Relaxed structures from a DFT study of a neutral N atom on Si's site in H-covered Si(001)-2×1

They can include metastable forms, forms that only their symmetry keeps from distorting, and reference structures, such as a clean host or a free molecule. Many lattices were held, and may come from another functional. Learned potentials proposed many of the starting structures, and made any amorphous part.

A slab (48 H, 1 N and 223 Si atoms, net moment 1 μB), relaxed in r2SCAN+rVV10 with the first 64 atoms held:
272
Lattice="15.3748 0 0 0 15.3748 0 0 0 32.5" pbc="T T F"
H 1.133 1.922 6
H 2.711 1.922 6
H 4.977 1.922 6
H 6.554 1.922 6
H 8.82 1.922 6
H 10.398 1.922 6
H 12.664 1.922 6
H 14.242 1.922 6
H 1.133 5.766 6
H 2.711 5.766 6
H 4.977 5.766 6
H 6.554 5.766 6
H 8.82 5.766 6
H 10.398 5.766 6
H 12.664 5.766 6
H 14.242 5.766 6
H 1.133 9.609 6
H 2.711 9.609 6
H 4.977 9.609 6
H 6.554 9.609 6
H 8.82 9.609 6
H 10.398 9.609 6
H 12.664 9.609 6
H 14.242 9.609 6
H 1.133 13.453 6
H 2.711 13.453 6
H 4.977 13.453 6
H 6.554 13.453 6
H 8.82 13.453 6
H 10.398 13.453 6
H 12.664 13.453 6
H 14.242 13.453 6
Si 0 1.922 6.968
Si 3.844 1.922 6.968
Si 7.687 1.922 6.968
Si 11.531 1.922 6.968
Si 0 5.766 6.968
Si 3.844 5.766 6.968
Si 7.687 5.766 6.968
Si 11.531 5.766 6.968
Si 0 9.609 6.968
Si 3.844 9.609 6.968
Si 7.687 9.609 6.968
Si 11.531 9.609 6.968
Si 0 13.453 6.968
Si 3.844 13.453 6.968
Si 7.687 13.453 6.968
Si 11.531 13.453 6.968
Si 0 0 8.327
Si 3.844 0 8.327
Si 7.687 0 8.327
Si 11.531 0 8.327
Si 0 3.844 8.327
Si 3.844 3.844 8.327
Si 7.687 3.844 8.327
Si 11.531 3.844 8.327
Si 0 7.687 8.327
Si 3.844 7.687 8.327
Si 7.687 7.687 8.327
Si 11.531 7.687 8.327
Si 0 11.531 8.327
Si 3.844 11.531 8.327
Si 7.687 11.531 8.327
Si 11.531 11.531 8.327
Si 1.922 -0.001 9.678
Si 5.765 0 9.685
Si 9.609 0 9.679
Si 13.453 0 9.686
Si 1.922 3.843 9.679
Si 5.765 3.842 9.687
Si 9.609 3.842 9.679
Si 13.453 3.842 9.686
Si 1.922 7.687 9.68
Si 5.765 7.687 9.688
Si 9.61 7.687 9.68
Si 13.453 7.687 9.686
Si 1.922 11.531 9.679
Si 5.765 11.532 9.686
Si 9.609 11.532 9.679
Si 13.453 11.532 9.686
Si 1.921 1.921 11.032
Si 5.764 1.92 11.046
Si 9.608 1.92 11.033
Si 13.452 1.92 11.046
Si 1.92 5.764 11.033
Si 5.764 5.764 11.047
Si 9.608 5.764 11.034
Si 13.452 5.764 11.045
Si 1.92 9.61 11.033
Si 5.764 9.61 11.047
Si 9.608 9.61 11.034
Si 13.453 9.61 11.045
Si 1.922 13.452 11.032
Si 5.764 13.454 11.046
Si 9.608 13.454 11.033
Si 13.453 13.454 11.047
Si 0.008 1.918 12.395
Si 3.833 1.92 12.396
Si 7.693 1.919 12.397
Si 11.522 1.92 12.396
Si 0.006 5.762 12.397
Si 3.833 5.764 12.398
Si 7.693 5.763 12.398
Si 11.523 5.764 12.396
Si 0.006 9.61 12.397
Si 3.834 9.609 12.398
Si 7.693 9.61 12.398
Si 11.524 9.61 12.396
Si 0.009 13.454 12.396
Si 3.834 13.453 12.397
Si 7.694 13.454 12.397
Si 11.523 13.454 12.396
Si 0.015 -0.001 13.758
Si 3.825 -0.001 13.756
Si 7.696 -0.001 13.758
Si 11.518 0 13.757
Si 0.012 3.838 13.753
Si 3.829 3.841 13.755
Si 7.696 3.84 13.755
Si 11.519 3.841 13.754
Si 0.013 7.686 13.752
Si 3.828 7.687 13.756
Si 7.697 7.687 13.754
Si 11.521 7.687 13.752
Si 0.012 11.534 13.754
Si 3.83 11.532 13.755
Si 7.696 11.533 13.755
Si 11.519 11.533 13.753
Si 1.921 -0.001 15.149
Si 5.757 -0.001 15.088
Si 9.607 -0.001 15.14
Si 13.455 -0.001 15.088
Si 1.919 3.839 15.139
Si 5.762 3.839 15.089
Si 9.608 3.838 15.135
Si 13.454 3.836 15.086
Si 1.919 7.687 15.141
Si 5.762 7.687 15.087
Si 9.61 7.687 15.133
Si 13.455 7.686 15.086
Si 1.92 11.534 15.139
Si 5.762 11.534 15.089
Si 9.608 11.535 15.135
Si 13.454 11.537 15.086
Si 5.755 1.917 16.439
Si 13.453 1.917 16.44
Si 5.758 5.763 16.432
Si 13.458 5.759 16.428
Si 5.758 9.61 16.433
Si 13.459 9.614 16.428
Si 5.756 13.456 16.439
Si 13.453 13.456 16.44
Si 1.92 1.924 16.518
Si 9.605 1.92 16.509
Si 1.917 5.761 16.506
Si 9.609 5.762 16.497
Si 1.917 9.613 16.506
Si 9.609 9.611 16.497
Si 1.92 13.45 16.518
Si 9.605 13.453 16.508
Si 3.879 1.926 17.846
Si 7.642 1.913 17.827
Si 11.566 1.913 17.83
Si 15.333 1.923 17.841
Si 3.873 5.761 17.827
Si 7.647 5.76 17.815
Si 11.572 5.755 17.811
Si 15.336 5.763 17.832
Si 3.873 9.613 17.827
Si 7.648 9.613 17.815
Si 11.572 9.618 17.811
Si 15.336 9.612 17.832
Si 3.879 13.449 17.845
Si 7.642 13.459 17.827
Si 11.566 13.459 17.83
Si 15.334 13.45 17.842
Si 11.604 7.687 19.144
Si 3.891 0 19.2
Si 7.631 -0.001 19.196
Si 11.568 -0.001 19.203
Si 15.316 -0.001 19.199
Si 7.62 3.839 19.174
Si 11.587 3.838 19.178
Si 15.317 3.848 19.201
Si 3.9 3.855 19.205
Si 3.879 7.687 19.173
Si 7.63 7.686 19.161
Si 15.326 7.687 19.186
Si 3.898 11.52 19.204
Si 7.619 11.533 19.174
Si 11.585 11.535 19.179
Si 15.316 11.525 19.202
Si 1.916 0 20.45
Si 1.92 3.848 20.45
Si 9.597 3.811 20.402
Si 1.919 7.687 20.444
Si 9.631 7.686 20.367
Si 1.919 11.527 20.45
Si 9.595 11.559 20.403
Si 9.594 15.373 20.466
Si 5.751 7.688 20.614
Si 13.45 7.687 20.633
Si 5.765 0 20.658
Si 13.442 -0.001 20.658
Si 5.783 3.869 20.671
Si 13.441 3.851 20.66
Si 5.78 11.506 20.669
Si 13.439 11.522 20.661
Si 9.625 5.753 21.654
Si 9.619 9.618 21.659
Si 1.917 1.924 21.767
Si 9.592 1.929 21.776
Si 1.927 5.77 21.77
Si 1.926 9.604 21.77
Si 9.591 13.441 21.775
Si 1.917 13.451 21.767
Si 5.767 1.934 22.048
Si 5.766 13.44 22.047
Si 13.44 1.926 22.053
Si 5.803 5.819 22.061
Si 13.437 5.789 22.051
Si 5.799 9.558 22.058
Si 13.434 9.584 22.053
Si 13.439 13.447 22.054
Si 11.354 5.773 23.225
Si 7.906 5.937 23.202
Si 7.896 9.436 23.204
Si 11.349 9.595 23.229
Si 0.109 1.925 23.27
Si 3.727 1.924 23.268
Si 11.4 1.928 23.278
Si 7.791 1.973 23.286
Si 0.111 5.772 23.27
Si 3.745 5.777 23.272
Si 0.109 9.603 23.27
Si 3.743 9.598 23.272
Si 0.109 13.449 23.27
Si 7.789 13.401 23.285
Si 11.398 13.44 23.279
Si 3.726 13.45 23.267
N 8.497 7.675 23.957
Si 10.421 7.68 24.247
Si 8.386 11.401 24.45
Si 0.717 0 24.485
Si 3.122 0 24.485
Si 8.385 -0.001 24.475
Si 0.721 3.849 24.485
Si 3.129 3.85 24.483
Si 10.782 3.869 24.469
Si 8.392 3.972 24.451
Si 0.718 7.687 24.495
Si 3.121 7.687 24.497
Si 0.72 11.526 24.485
Si 3.128 11.525 24.483
Si 10.777 11.501 24.471
Si 10.787 15.372 24.485
H 8.119 7.678 24.911
H 10.498 7.68 25.736
H 7.833 3.983 25.836
H 7.828 11.392 25.835
H 0.18 0 25.878
H 3.664 3.849 25.877
H 0.188 3.852 25.879
H 11.33 3.917 25.858
H 0.178 7.686 25.887
H 3.655 7.687 25.893
H 0.187 11.523 25.88
H 3.663 11.527 25.876
H 11.324 11.454 25.859
H 3.658 15.373 25.878
H 7.857 15.373 25.872
H 11.322 15.373 25.879
